Relaxed structures from a DFT study of C on O's site in MgO (Fm-3m)

They can include metastable forms, forms that only their symmetry keeps from distorting, and reference structures, such as a clean host or a free molecule. Many lattices were held, and may come from another functional. Learned potentials proposed many of the starting structures, and made any amorphous part.

A supercell with the defect (1 C, 80 Mg and 79 O atoms, charge +2, net moment 2 μB), relaxed in HSE06:
160
Lattice="4.2038 8.4076 -8.4076 8.4076 8.4076 4.2038 8.4076 -8.4076 4.2038" pbc="T T T"
O 8.403 4.2 -6.301
Mg 4.212 6.298 -6.299
O 6.316 6.303 -6.304
Mg 6.291 8.41 -6.301
Mg 8.373 10.52 -6.278
Mg 10.515 2.1 -4.2
O 12.602 2.105 -4.203
O 2.116 4.194 -4.187
Mg 4.217 4.187 -4.186
O 6.311 4.151 -4.151
Mg 8.4 4.192 -4.192
O 10.488 4.202 -4.203
O 4.221 6.292 -4.192
Mg 6.311 6.331 -4.217
O 8.404 6.301 -4.202
Mg 10.501 6.302 -4.2
O 6.312 8.412 -4.214
Mg 8.399 8.416 -4.192
O 10.504 8.411 -4.188
Mg 12.61 8.408 -4.202
O 8.408 10.511 -4.196
Mg 10.508 10.528 -4.169
O 10.513 12.626 -4.177
Mg 12.618 12.617 -4.194
O 12.612 14.713 -4.196
O 8.345 2.082 -4.147
Mg 14.712 8.385 -2.152
O 14.717 10.511 -2.151
O 8.436 -0.042 -2.136
Mg 10.541 -0.02 -2.112
O 12.615 -0.006 -2.1
O 2.091 2.096 -2.096
O 10.517 2.096 -2.095
Mg 12.61 2.101 -2.099
O 14.704 2.099 -2.101
O 4.268 4.148 -2.084
O 8.345 4.149 -2.085
Mg 10.515 4.202 -2.101
O 12.605 4.203 -2.112
Mg 14.704 4.192 -2.119
Mg 6.307 4.392 -2.091
Mg 8.419 6.337 -2.1
O 10.496 6.296 -2.106
Mg 12.599 6.298 -2.119
O 14.709 6.294 -2.129
O 6.31 6.357 -2.107
O 8.41 8.417 -2.103
Mg 10.503 8.409 -2.103
O 12.607 8.409 -2.112
Mg 8.408 10.51 -2.096
O 10.525 10.513 -2.084
Mg 12.606 10.507 -2.125
Mg 10.522 12.609 -2.087
O 12.63 12.599 -2.084
Mg 14.719 12.624 -2.123
Mg 4.116 2.048 -2.049
Mg 8.496 2.051 -2.05
O 6.301 1.399 -1.402
C 6.302 0.418 -0.42
Mg 14.716 10.497 -0.186
Mg 14.712 6.22 -0.085
O 14.714 8.41 -0.082
Mg 6.304 -2.206 -0.028
O 8.382 -2.083 -0.01
Mg 10.53 -2.117 0.002
O 2.081 0 -0.003
Mg 4.087 0.003 -0.006
Mg 8.522 0.002 -0.006
O 10.531 -0.002 0
Mg 12.62 0.004 0
Mg 2.069 2.116 0.014
O 4.174 2.138 0.039
O 8.433 2.138 0.038
Mg 10.537 2.119 0.02
O 12.612 2.103 0
Mg 14.707 2.099 -0.001
Mg 4.168 4.237 0.008
Mg 8.442 4.239 0.012
O 10.513 4.212 -0.005
Mg 12.607 4.196 -0.008
O 14.714 4.183 -0.019
Mg 16.816 4.197 0.008
O 6.306 4.286 -0.007
O 8.41 6.315 -0.006
Mg 10.51 6.306 -0.007
O 12.62 6.3 -0.016
O 16.806 6.301 -0.007
Mg 18.925 6.316 0.016
Mg 6.308 6.355 0.019
Mg 8.405 8.416 -0.003
O 10.506 8.41 -0.01
Mg 12.577 8.393 -0.035
Mg 16.851 8.395 -0.032
O 18.922 8.412 -0.002
Mg 10.502 10.506 0.005
O 12.678 10.489 0.058
Mg 6.304 2.402 0.276
Mg 14.714 8.126 1.801
Mg 6.298 -4.214 2.105
O 8.394 -4.198 2.097
Mg 10.496 -4.206 2.102
Mg 4.208 -2.098 2.096
O 6.299 -2.055 2.052
Mg 8.398 -2.098 2.091
O 10.511 -2.108 2.091
Mg 12.604 -2.072 2.102
O 4.228 0.01 2.077
O 8.378 0.01 2.073
Mg 10.522 0.003 2.105
O 12.612 0.006 2.098
Mg 14.714 0.02 2.1
Mg 8.438 2.113 2.129
O 10.514 2.103 2.107
Mg 12.614 2.102 2.102
O 14.714 2.099 2.099
O 4.212 4.213 2.103
O 8.396 4.214 2.108
Mg 10.508 4.206 2.103
O 12.606 4.199 2.099
Mg 14.712 4.166 2.085
O 16.823 4.196 2.11
O 14.713 6.225 2.072
O 6.304 6.326 2.113
Mg 8.409 6.315 2.106
O 10.5 6.299 2.099
Mg 12.577 6.273 2.089
Mg 16.85 6.272 2.096
O 18.932 6.295 2.115
O 8.404 8.409 2.1
Mg 10.479 8.388 2.083
O 12.583 8.365 2.064
Mg 6.302 0.027 2.2
O 6.304 2.132 2.179
Mg 6.306 4.286 2.188
Mg 8.396 -4.2 4.198
O 10.499 -4.197 4.191
O 8.39 -2.097 4.188
Mg 10.496 -2.102 4.188
O 12.607 -2.094 4.192
O 10.5 -0.005 4.186
Mg 12.613 0.006 4.195
O 14.714 0.011 4.206
O 8.409 2.103 4.205
Mg 10.514 2.104 4.19
O 12.612 2.101 4.198
Mg 14.714 2.097 4.202
O 16.815 2.102 4.21
O 10.514 4.213 4.2
Mg 12.605 4.19 4.197
O 14.709 4.184 4.204
Mg 16.82 4.186 4.206
Mg 10.495 6.3 4.2
O 12.636 6.328 4.192
Mg 12.61 -2.096 6.295
O 12.611 0.005 6.296
Mg 14.719 0.008 6.304
Mg 12.623 2.099 6.277
O 14.699 2.103 6.319
Mg 16.805 2.1 6.309
Mg 16.812 0 8.406
